Relaxed structures from a DFT study of the aqueous cleavage of the Si-Si bond of Si(OH)2F-SiH3 (a cluster model of silicon) by HF2⁻; 3 further explicit waters

They can include metastable forms and fragments. Learned potentials proposed many of the starting structures.

The reactants' complex (3 F, 12 H, 5 O and 2 Si atoms, charge -1, singlet), relaxed in B3LYP-D4 in a continuum of water:
22
pbc="F F F"
O 1.208 -2.061 -0.714
Si -0.358 -1.78 -1.07
O -1.123 -0.96 0.115
F -1.017 -3.266 -1.183
Si -0.697 -0.714 -3.122
F 2.312 -0.316 0.849
F 1.884 1.735 -0.135
O 0.124 -0.659 2.414
O -0.866 1.905 0.035
O -0.898 1.892 2.801
H 1.69 -1.408 -0.13
H -0.705 -0.912 1.035
H -2.145 -0.484 -3.362
H 0.004 0.595 -3.112
H -0.151 -1.545 -4.226
H 2.095 0.81 0.314
H 1.001 -0.511 1.992
H -0.187 0.242 2.67
H -1.1 0.957 -0.027
H 0.106 1.91 -0.096
H -0.264 2.548 3.13
H -0.915 2.021 1.821

The products' complex (3 F, 12 H, 5 O and 2 Si atoms, charge -1, singlet), relaxed in B3LYP-D4 in a continuum of water:
22
pbc="F F F"
O 0.282 -0.811 -2.033
Si 1.51 0.225 -1.634
O 1.333 1.479 -0.524
F 2.051 -0.758 -0.347
Si -2.31 1.511 -0.124
F 2.978 0.021 -2.361
F 1.063 1.268 -2.916
O 0.82 0.855 2.082
O -0.418 -2.839 -0.299
O -0.39 -1.601 2.145
H 0.125 -1.556 -1.408
H 0.996 2.303 -0.903
H -1.673 2.367 0.907
H -3.782 1.701 -0.068
H -1.991 0.089 0.139
H -1.82 1.9 -1.467
H 1.004 1.11 1.143
H 0.213 1.534 2.41
H 0.106 -2.11 2.803
H -0.382 -2.417 0.596
H 0.053 -0.714 2.12
H 0.231 -3.558 -0.262

An intermediate (3 F, 12 H, 5 O and 2 Si atoms, charge -1, singlet), relaxed in B3LYP-D4 in a continuum of water:
22
pbc="F F F"
O -0.898 0.617 0.069
Si -0.529 -0.86 0.788
O 0.948 -1.575 0.351
F -1.268 -1.674 -0.549
Si -2.055 -1.951 2.207
F 0.249 -0.064 2.139
F 1.358 3.028 -1.723
O 0.257 3.029 0.814
O 0.188 1.049 -2.343
O 1.809 -1.109 -2.204
H -0.521 1.415 0.507
H 1.671 -1.336 0.95
H -3.463 -1.687 1.788
H -1.879 -3.433 2.137
H -1.965 -1.584 3.649
H 0.865 2.141 -2.03
H 0.729 3.118 -0.042
H 0.959 2.956 1.479
H 0.814 0.277 -2.41
H -0.327 0.857 -1.51
H 1.512 -1.365 -1.294
H 1.546 -1.848 -2.774

An intermediate (3 F, 12 H, 5 O and 2 Si atoms, charge -1, singlet), relaxed in B3LYP-D4 in a continuum of water:
22
pbc="F F F"
O 1.11 -0.56 1.085
Si 0.34 -1.948 1.365
O -0.841 -2.341 0.356
F -0.28 -1.989 2.842
Si -0.558 1.984 2.134
F 1.471 -3.087 1.383
F -2.063 0.777 -2.197
O 1.738 -0.176 -1.613
O -0.106 1.806 -1.253
O -0.622 -1.609 -2.147
H 0.595 0.32 1.266
H -0.779 -2.078 -0.62
H -1.451 3.118 1.657
H 0.281 2.759 3.135
H -1.528 1.324 3.1
H 2.653 -0.102 -1.924
H -1.239 1.241 -1.779
H 1.782 -0.348 -0.648
H -0.163 1.763 -0.262
H 0.635 1.189 -1.477
H 0.265 -1.187 -2.147
H -1.239 -0.857 -2.257
